Relaxed structures: Amm2 BaTiO3(100) on Pnnm FeP2(101)

2 cells of BaTiO3(100) on 1 of FeP2(101), with [001] along [10-1]; the film is strained by −0.9% and −1.1% in the plane and +1.8% along its normal. The learned potential PET-MAD placed the film on the substrate, for up to three pairs of terminations. DFT then relaxed up to 6 Å on each side of the interface, with the rest of the substrate held and the rest of the film rigid, and the same atoms of each slab alone.

The interface (10 Ba, 20 Fe, 30 O, 40 P and 10 Ti atoms), relaxed in r2SCAN+rVV10:
110
Lattice="5.6158 0 0 0 5.6211 0 0 0 56" pbc="T T F"
P 5.399 3.595 7.085
P 2.589 4.847 7.083
Fe 3.391 2.865 7.429
Fe 0.584 5.574 7.427
P 4.145 0.76 7.567
P 1.336 2.056 7.567
P 4.111 3.536 9.325
P 1.305 4.899 9.322
Fe 4.841 0.008 9.732
Fe 2.03 2.805 9.731
P 2.793 0.748 10.111
P 5.598 2.064 10.112
P 2.808 3.545 11.67
P 0 4.886 11.67
Fe 3.544 0 12.075
Fe 0.736 2.811 12.075
P 1.471 0.735 12.481
P 4.279 2.076 12.481
P 1.499 3.545 14.044
P 4.307 4.886 14.044
Fe 2.235 0 14.449
Fe 5.043 2.811 14.449
P 0.163 0.735 14.855
P 2.971 2.076 14.855
P 0.191 3.545 16.418
P 2.999 4.886 16.418
Fe 0.927 0 16.823
Fe 3.735 2.811 16.823
P 4.47 0.735 17.229
P 1.662 2.076 17.229
P 4.498 3.545 18.792
P 1.69 4.886 18.792
Fe 5.234 0 19.197
Fe 2.426 2.811 19.197
P 3.162 0.735 19.603
P 0.354 2.076 19.603
P 3.19 3.545 21.166
P 0.382 4.886 21.166
Fe 3.925 0 21.571
Fe 1.117 2.811 21.571
P 1.853 0.735 21.977
P 4.661 2.076 21.977
P 1.881 3.545 23.54
P 4.689 4.886 23.54
Fe 2.617 0 23.945
Fe 5.425 2.811 23.945
P 0.557 0.737 24.335
P 3.364 2.078 24.348
P 0.567 3.565 25.916
P 3.367 4.884 25.888
Fe 4.122 2.844 26.333
Fe 1.304 5.617 26.313
P 4.828 0.737 26.733
P 2.049 2.096 26.718
P 4.906 3.524 28.335
P 2.072 4.816 28.288
P 3.629 0.673 28.603
Fe 2.854 2.753 28.715
Fe 0.099 5.581 28.886
P 0.771 2.062 29.151
O 0.4 2.528 30.723
O 3.113 2.81 30.788
Ti 4.298 1.279 30.92
Ti 1.665 4.248 30.914
O 0.111 5.402 30.853
O 2.93 5.589 31.065
O 4.428 1.367 32.821
O 1.546 4.082 32.81
Ba 1.569 1.355 32.923
Ba 4.405 4.143 32.895
O 2.984 5.507 34.844
O 0.167 2.709 34.889
O 2.998 2.7 34.87
O 0.199 5.517 34.864
Ti 4.391 1.413 34.956
Ti 1.581 4.217 34.954
O 4.394 1.323 36.839
O 1.586 4.133 36.839
Ba 1.58 1.368 36.928
Ba 4.388 4.179 36.928
O 0.18 2.692 38.9
O 3.025 2.705 38.899
O 0.217 5.516 38.899
O 2.988 5.502 38.9
Ti 4.38 1.429 39.004
Ti 1.573 4.24 39.004
O 4.394 1.323 40.882
O 1.586 4.133 40.882
Ba 1.58 1.368 40.972
Ba 4.388 4.179 40.972
O 0.18 2.692 42.943
O 3.025 2.705 42.943
O 0.217 5.516 42.943
O 2.988 5.502 42.943
Ti 4.38 1.429 43.047
Ti 1.573 4.24 43.047
O 4.394 1.332 44.953
Ba 1.583 1.368 44.968
O 1.586 4.143 44.953
Ba 4.391 4.178 44.968
O 0.179 2.742 47.02
O 2.993 2.745 47.02
O 0.185 5.556 47.02
O 2.987 5.552 47.02
Ti 4.398 1.362 47.062
Ti 1.59 4.172 47.062
O 4.394 1.338 48.941
Ba 1.587 1.356 48.909
O 1.586 4.149 48.941
Ba 4.395 4.166 48.909

The strained slab of Amm2 BaTiO3(100) alone (10 Ba, 30 O and 10 Ti atoms), relaxed in r2SCAN+rVV10:
50
Lattice="5.6158 0 0 0 5.6211 0 0 0 32" pbc="T T F"
O 0.179 2.672 6.95
O 3.033 2.672 6.95
O 0.224 5.482 6.95
O 2.987 5.482 6.95
Ti 4.414 1.457 7.089
Ti 1.606 4.268 7.089
O 4.414 1.34 8.943
Ba 1.605 1.39 8.926
O 1.606 4.15 8.943
Ba 4.413 4.2 8.926
Ti 4.412 1.467 11.031
O 0.188 2.726 10.974
O 3.025 2.726 10.974
Ti 1.604 4.277 11.031
O 0.217 5.536 10.975
O 2.996 5.536 10.974
O 4.415 1.355 12.936
O 1.607 4.165 12.936
Ba 1.601 1.4 13.025
Ba 4.409 4.211 13.025
O 0.201 2.724 14.997
O 3.046 2.737 14.996
O 0.238 5.548 14.996
O 3.009 5.534 14.997
Ti 4.401 1.461 15.101
Ti 1.593 4.272 15.101
O 4.415 1.355 16.979
O 1.607 4.165 16.979
Ba 1.601 1.4 17.069
Ba 4.409 4.211 17.069
O 0.201 2.724 19.041
O 3.046 2.737 19.04
O 0.238 5.548 19.04
O 3.009 5.534 19.041
Ti 4.401 1.461 19.145
Ti 1.593 4.272 19.145
O 4.415 1.364 21.05
O 1.607 4.175 21.05
Ba 1.604 1.4 21.065
Ba 4.412 4.21 21.065
O 0.2 2.774 23.117
O 3.014 2.777 23.117
O 0.206 5.588 23.117
O 3.008 5.584 23.117
Ti 4.419 1.394 23.16
Ti 1.611 4.204 23.16
Ba 1.609 1.388 25.006
O 4.415 1.37 25.038
O 1.607 4.181 25.038
Ba 4.416 4.198 25.006

The interface (10 Ba, 20 Fe, 30 O, 40 P and 10 Ti atoms), relaxed in r2SCAN+rVV10:
110
Lattice="5.6158 0 0 0 5.6211 0 0 0 56" pbc="T T F"
P 5.399 3.595 6.634
P 2.589 4.847 6.633
Fe 3.391 2.865 6.979
Fe 0.584 5.574 6.976
P 4.145 0.76 7.117
P 1.336 2.056 7.117
P 4.111 3.536 8.874
P 1.305 4.899 8.871
Fe 4.841 0.008 9.282
Fe 2.03 2.805 9.281
P 2.793 0.748 9.661
P 5.598 2.064 9.662
P 2.808 3.545 11.219
P 0 4.886 11.219
Fe 3.544 0 11.625
Fe 0.736 2.811 11.625
P 1.471 0.735 12.03
P 4.279 2.076 12.03
P 1.499 3.545 13.594
P 4.307 4.886 13.594
Fe 2.235 0 13.999
Fe 5.043 2.811 13.999
P 0.163 0.735 14.404
P 2.971 2.076 14.404
P 0.191 3.545 15.967
P 2.999 4.886 15.967
Fe 0.927 0 16.373
Fe 3.735 2.811 16.373
P 4.47 0.735 16.779
P 1.662 2.076 16.779
P 4.498 3.545 18.342
P 1.69 4.886 18.342
Fe 5.234 0 18.747
Fe 2.426 2.811 18.747
P 3.162 0.735 19.153
P 0.354 2.076 19.153
P 3.19 3.545 20.716
P 0.382 4.886 20.716
Fe 3.925 0 21.121
Fe 1.117 2.811 21.121
P 1.853 0.735 21.527
P 4.661 2.076 21.527
P 1.881 3.545 23.09
P 4.689 4.886 23.09
Fe 2.617 0 23.495
Fe 5.425 2.811 23.495
P 0.555 0.731 23.909
P 3.357 2.083 23.909
P 0.574 3.556 25.468
P 3.383 4.897 25.452
Fe 4.144 2.841 25.863
Fe 1.33 5.617 25.88
P 4.857 0.767 26.225
P 2.052 2.076 26.262
P 4.75 3.576 27.972
P 1.931 4.861 27.995
Fe 5.494 0.074 28.127
Fe 2.689 2.751 28.173
P 3.497 0.743 28.474
P 0.643 2.088 28.895
O 0.523 2.322 30.52
Ba 0.485 5.166 31.242
Ba 3.316 2.404 31.316
O 3.289 5.151 31.452
O 1.867 0.996 33.24
O 4.748 0.998 33.231
O 4.762 3.723 33.24
O 1.86 3.723 33.251
Ti 3.286 5.216 33.256
Ti 0.49 2.385 33.52
O 0.501 2.37 35.323
O 3.315 5.181 35.298
Ba 3.288 2.382 35.364
Ba 0.475 5.187 35.356
O 1.929 0.937 37.334
O 4.75 0.973 37.334
O 4.737 3.747 37.334
O 1.942 3.784 37.334
Ti 0.396 2.39 37.438
Ti 3.204 5.201 37.438
O 0.502 2.376 39.317
O 3.31 5.187 39.317
Ba 3.264 2.382 39.406
Ba 0.457 5.193 39.406
O 1.929 0.937 41.377
O 4.75 0.973 41.378
O 4.737 3.747 41.377
O 1.942 3.784 41.378
Ti 0.396 2.39 41.482
Ti 3.204 5.201 41.482
O 0.502 2.376 43.36
Ba 3.264 2.382 43.45
Ba 0.457 5.193 43.45
O 3.31 5.187 43.36
O 1.933 0.952 45.401
O 4.739 0.988 45.401
Ti 0.401 2.384 45.433
O 1.931 3.798 45.401
O 4.741 3.762 45.401
Ti 3.209 5.195 45.433
O 0.505 2.378 47.396
O 3.313 5.188 47.396
Ba 3.26 2.381 47.481
Ba 0.452 5.192 47.481
Ti 0.36 2.378 49.307
Ti 3.168 5.189 49.307
O 1.987 0.944 49.416
O 4.796 1.005 49.418
O 1.988 3.816 49.418
O 4.795 3.754 49.416

The strained slab of Amm2 BaTiO3(100) alone (10 Ba, 30 O and 10 Ti atoms), relaxed in r2SCAN+rVV10:
50
Lattice="5.6158 0 0 0 5.6211 0 0 0 32" pbc="T T F"
O 0.514 2.387 7.009
Ba 3.28 2.391 7.041
Ba 0.472 5.202 7.041
O 3.322 5.198 7.009
O 1.915 0.975 8.929
O 4.723 0.989 8.929
Ti 0.451 2.391 8.927
O 1.915 3.8 8.929
O 4.723 3.786 8.929
Ti 3.259 5.202 8.927
O 0.512 2.389 10.954
Ba 3.279 2.391 10.961
Ba 0.471 5.201 10.961
O 3.32 5.199 10.954
O 1.928 0.952 12.915
O 4.75 0.988 12.915
O 1.942 3.798 12.915
O 4.736 3.762 12.915
Ti 0.396 2.405 13.019
Ti 3.204 5.216 13.019
O 0.502 2.391 14.898
O 3.31 5.202 14.898
Ba 3.264 2.397 14.987
Ba 0.456 5.208 14.987
O 1.928 0.952 16.958
O 4.75 0.988 16.959
O 1.942 3.798 16.959
O 4.736 3.762 16.958
Ti 0.396 2.405 17.063
Ti 3.204 5.216 17.063
O 0.502 2.391 18.941
O 3.31 5.202 18.941
Ba 3.264 2.397 19.031
Ba 0.456 5.208 19.031
O 1.932 0.966 20.982
O 4.739 1.003 20.983
Ti 0.401 2.399 21.014
O 1.931 3.813 20.983
O 4.74 3.777 20.982
Ti 3.209 5.21 21.014
O 0.504 2.393 22.977
O 3.312 5.203 22.977
Ba 3.259 2.396 23.062
Ba 0.451 5.206 23.062
Ti 0.359 2.393 24.888
Ti 3.167 5.204 24.888
O 1.987 0.959 24.997
O 4.795 1.02 24.999
O 1.987 3.83 24.999
O 4.795 3.769 24.997
